Relaxed surfaces of BaMo6O12 (I4/m)

Miller indices refer to the conventional cell with roughly a = 10.2 Å, c = 8.7 Å. A slab's termination, or an adsorbate's site, needn't be the most stable one. Unless it was free, the lattice is the bulk crystal's, which may come from another functional.

A (110) slab (4 Ba, 24 Mo and 48 O atoms), relaxed in RPBE:
76
Lattice="8.5651 0 0 -3.8912 7.6301 0 0 0 30.4075" pbc="T T F"
O 4.288 0.754 7.944
O 5.431 3.718 8.143
O -1.771 6.306 8.062
Ba 4.181 5.998 8.171
Mo 5.21 1.982 8.991
Mo -1.582 4.689 9.262
Mo -0.31 6.906 9.305
O 7.002 2.654 9.908
O 8.218 0.194 9.986
O 5.414 0.116 10.068
O 0.193 5.178 10.087
O 1.266 2.636 10.444
O 2.913 5.297 10.391
O 4.228 2.647 10.525
O 2.58 0.223 10.592
O 5.615 5.265 10.571
Mo -0.447 1.761 11.314
Mo 2.88 7.241 11.374
Mo 1.503 4.336 11.546
Mo -3.048 7.121 11.569
Mo 2.74 2.067 11.763
Mo 4.075 4.238 11.75
O -0.254 3.648 12.441
O 1.327 6.206 12.478
O 6.663 1.192 12.562
O 1.027 1.215 12.699
O 4.074 6.16 12.682
O -1.67 6.272 12.967
O 3.856 1.084 13.106
O 2.655 3.619 13.13
O 5.46 3.695 13.095
Mo -1.286 4.548 13.894
Mo 0.028 6.708 13.904
Mo 5.447 1.918 14.199
O 0.542 4.911 14.811
O -1.334 2.677 14.921
O 1.687 7.609 14.915
Ba 1.317 2.148 15.208
Ba 3.357 5.482 15.2
O 2.987 0.021 15.492
O 6.008 4.953 15.486
O 4.132 2.719 15.596
Mo -0.773 5.712 16.208
Mo 4.646 0.922 16.503
Mo 5.96 3.082 16.514
O -0.786 3.935 17.312
O 2.019 4.011 17.278
O 0.818 6.546 17.302
O 6.343 1.358 17.441
O 0.6 1.47 17.725
O 3.647 6.415 17.709
O -1.989 6.438 17.845
O 3.347 1.424 17.93
O 4.928 3.982 17.967
Mo 1.933 5.563 18.644
Mo 0.599 3.392 18.657
Mo 7.722 0.509 18.838
Mo 3.171 3.295 18.861
Mo 1.793 0.389 19.034
Mo 5.121 5.869 19.094
O -0.942 2.365 19.837
O 2.093 7.408 19.815
O 0.446 4.983 19.883
O 1.76 2.333 20.017
O 3.408 4.994 19.963
O 4.481 2.452 20.321
O -0.741 7.514 20.34
O -3.545 7.436 20.421
O -2.328 4.976 20.5
Mo 4.983 0.725 21.102
Mo 6.256 2.941 21.145
Mo -0.536 5.648 21.416
Ba 0.493 1.632 22.236
O 6.445 1.324 22.346
O -0.757 3.912 22.264
O 0.386 6.876 22.463

A (110) slab with H added as an adsorbate (4 Ba, 1 H, 24 Mo and 48 O atoms, net moment 1 μB), relaxed in RPBE with the first 60 atoms held:
77
Lattice="8.5651 0 0 -3.8912 7.6301 0 0 0 30.4075" pbc="T T F"
O 4.288 0.754 6.694
O -1.771 6.306 6.812
O 5.431 3.718 6.893
Ba 4.181 5.998 6.921
Mo 5.21 1.982 7.741
Mo -1.582 4.689 8.012
Mo -0.31 6.906 8.055
O 8.218 0.194 8.736
O 7.002 2.654 8.658
O 5.414 0.116 8.818
O 0.193 5.178 8.837
O 2.913 5.297 9.141
O 1.266 2.636 9.194
O 2.58 0.223 9.342
O 4.228 2.647 9.275
O 5.615 5.265 9.321
Mo -0.447 1.761 10.064
Mo 2.88 7.241 10.124
Mo 1.503 4.336 10.296
Mo -3.048 7.121 10.319
Mo 2.74 2.067 10.513
Mo 4.075 4.238 10.5
O -0.254 3.648 11.191
O 1.327 6.206 11.228
O 6.663 1.192 11.312
O 1.027 1.215 11.449
O 4.074 6.16 11.432
O -1.67 6.272 11.717
O 5.46 3.695 11.845
O 3.856 1.084 11.856
O 2.655 3.619 11.88
Mo -1.286 4.548 12.644
Mo 0.028 6.708 12.654
Mo 5.447 1.918 12.949
O 0.542 4.911 13.561
O -1.334 2.677 13.671
O 1.687 7.609 13.665
Ba 3.357 5.482 13.95
Ba 1.317 2.148 13.958
O 2.987 0.021 14.242
O 6.008 4.953 14.236
O 4.132 2.719 14.346
Mo -0.773 5.712 14.958
Mo 4.646 0.922 15.253
Mo 5.96 3.082 15.264
O 2.019 4.011 16.028
O -0.786 3.935 16.062
O 0.818 6.546 16.052
O 6.343 1.358 16.191
O 0.6 1.47 16.475
O 3.647 6.415 16.459
O -1.989 6.438 16.595
O 3.347 1.424 16.68
O 4.928 3.982 16.717
Mo 0.599 3.392 17.407
Mo 1.933 5.563 17.394
Mo 7.722 0.509 17.588
Mo 3.171 3.295 17.611
Mo 1.793 0.389 17.784
Mo 5.121 5.869 17.844
O -0.893 2.35 18.553
O 0.439 5.001 18.626
O 2.115 7.451 18.567
O 3.403 4.997 18.699
O 1.77 2.334 18.756
O 4.483 2.409 18.967
O -0.787 7.489 19.143
O -2.325 4.947 19.234
O -3.55 7.429 19.162
Mo 4.962 0.726 19.851
Mo 6.082 2.89 20.031
Mo -0.549 5.554 20.188
Ba 0.514 1.616 20.942
O 6.537 1.282 21.038
O -0.845 3.955 21.062
O 0.434 6.744 21.162
H 4.97 3.337 21.314

A (110) slab with H added as an adsorbate (4 Ba, 1 H, 24 Mo and 48 O atoms, net moment 1 μB), relaxed in RPBE with the first 60 atoms held:
77
Lattice="8.5651 0 0 -3.8912 7.6301 0 0 0 30.4075" pbc="T T F"
O 4.288 0.754 6.694
O -1.771 6.306 6.812
O 5.431 3.718 6.893
Ba 4.181 5.998 6.921
Mo 5.21 1.982 7.741
Mo -1.582 4.689 8.012
Mo -0.31 6.906 8.055
O 8.218 0.194 8.736
O 7.002 2.654 8.658
O 5.414 0.116 8.818
O 0.193 5.178 8.837
O 2.913 5.297 9.141
O 1.266 2.636 9.194
O 2.58 0.223 9.342
O 4.228 2.647 9.275
O 5.615 5.265 9.321
Mo -0.447 1.761 10.064
Mo 2.88 7.241 10.124
Mo 1.503 4.336 10.296
Mo -3.048 7.121 10.319
Mo 2.74 2.067 10.513
Mo 4.075 4.238 10.5
O -0.254 3.648 11.191
O 1.327 6.206 11.228
O 6.663 1.192 11.312
O 1.027 1.215 11.449
O 4.074 6.16 11.432
O -1.67 6.272 11.717
O 5.46 3.695 11.845
O 3.856 1.084 11.856
O 2.655 3.619 11.88
Mo -1.286 4.548 12.644
Mo 0.028 6.708 12.654
Mo 5.447 1.918 12.949
O 0.542 4.911 13.561
O -1.334 2.677 13.671
O 1.687 7.609 13.665
Ba 3.357 5.482 13.95
Ba 1.317 2.148 13.958
O 2.987 0.021 14.242
O 6.008 4.953 14.236
O 4.132 2.719 14.346
Mo -0.773 5.712 14.958
Mo 4.646 0.922 15.253
Mo 5.96 3.082 15.264
O 2.019 4.011 16.028
O -0.786 3.935 16.062
O 0.818 6.546 16.052
O 6.343 1.358 16.191
O 0.6 1.47 16.475
O 3.647 6.415 16.459
O -1.989 6.438 16.595
O 3.347 1.424 16.68
O 4.928 3.982 16.717
Mo 0.599 3.392 17.407
Mo 1.933 5.563 17.394
Mo 7.722 0.509 17.588
Mo 3.171 3.295 17.611
Mo 1.793 0.389 17.784
Mo 5.121 5.869 17.844
O 2.088 7.42 18.525
O -0.936 2.371 18.588
O 0.433 5.008 18.618
O 3.4 5.013 18.711
O 1.748 2.327 18.763
O 4.475 2.466 19.064
O -2.416 4.851 19.218
O -3.546 7.433 19.18
O -0.76 7.573 19.234
Mo 5.032 0.751 19.857
Mo 6.252 2.863 19.89
Mo -0.712 5.577 20.061
Ba 0.539 1.674 20.967
O 6.514 1.255 21.094
O -0.898 3.845 21.081
O 0.677 6.785 21.242
H 1.406 6.448 21.788

A (110) slab with H added as an adsorbate (4 Ba, 1 H, 24 Mo and 48 O atoms, net moment 0.8 μB), relaxed in RPBE with the first 60 atoms held:
77
Lattice="8.5651 0 0 -3.8912 7.6301 0 0 0 30.4075" pbc="T T F"
O 4.288 0.754 6.694
O -1.771 6.306 6.812
O 5.431 3.718 6.893
Ba 4.181 5.998 6.921
Mo 5.21 1.982 7.741
Mo -1.582 4.689 8.012
Mo -0.31 6.906 8.055
O 8.218 0.194 8.736
O 7.002 2.654 8.658
O 5.414 0.116 8.818
O 0.193 5.178 8.837
O 2.913 5.297 9.141
O 1.266 2.636 9.194
O 2.58 0.223 9.342
O 4.228 2.647 9.275
O 5.615 5.265 9.321
Mo -0.447 1.761 10.064
Mo 2.88 7.241 10.124
Mo 1.503 4.336 10.296
Mo -3.048 7.121 10.319
Mo 2.74 2.067 10.513
Mo 4.075 4.238 10.5
O -0.254 3.648 11.191
O 1.327 6.206 11.228
O 6.663 1.192 11.312
O 1.027 1.215 11.449
O 4.074 6.16 11.432
O -1.67 6.272 11.717
O 5.46 3.695 11.845
O 3.856 1.084 11.856
O 2.655 3.619 11.88
Mo -1.286 4.548 12.644
Mo 0.028 6.708 12.654
Mo 5.447 1.918 12.949
O 0.542 4.911 13.561
O -1.334 2.677 13.671
O 1.687 7.609 13.665
Ba 3.357 5.482 13.95
Ba 1.317 2.148 13.958
O 2.987 0.021 14.242
O 6.008 4.953 14.236
O 4.132 2.719 14.346
Mo -0.773 5.712 14.958
Mo 4.646 0.922 15.253
Mo 5.96 3.082 15.264
O 2.019 4.011 16.028
O -0.786 3.935 16.062
O 0.818 6.546 16.052
O 6.343 1.358 16.191
O 0.6 1.47 16.475
O 3.647 6.415 16.459
O -1.989 6.438 16.595
O 3.347 1.424 16.68
O 4.928 3.982 16.717
Mo 0.599 3.392 17.407
Mo 1.933 5.563 17.394
Mo 7.722 0.509 17.588
Mo 3.171 3.295 17.611
Mo 1.793 0.389 17.784
Mo 5.121 5.869 17.844
O 0.428 4.974 18.634
O 2.105 7.412 18.564
O -0.884 2.37 18.65
O 3.406 5.003 18.71
O 1.764 2.319 18.759
O 4.493 2.461 19.086
O -0.715 7.594 19.102
O -2.345 4.921 19.25
O -3.544 7.413 19.173
Mo 5.016 0.735 19.877
Mo 6.244 2.938 19.889
Mo -0.555 5.854 20.099
Ba 0.561 1.518 20.96
O 6.528 1.337 21.087
O -0.637 3.925 21.207
O 0.433 7.045 21.276
H -1.022 4.056 22.088
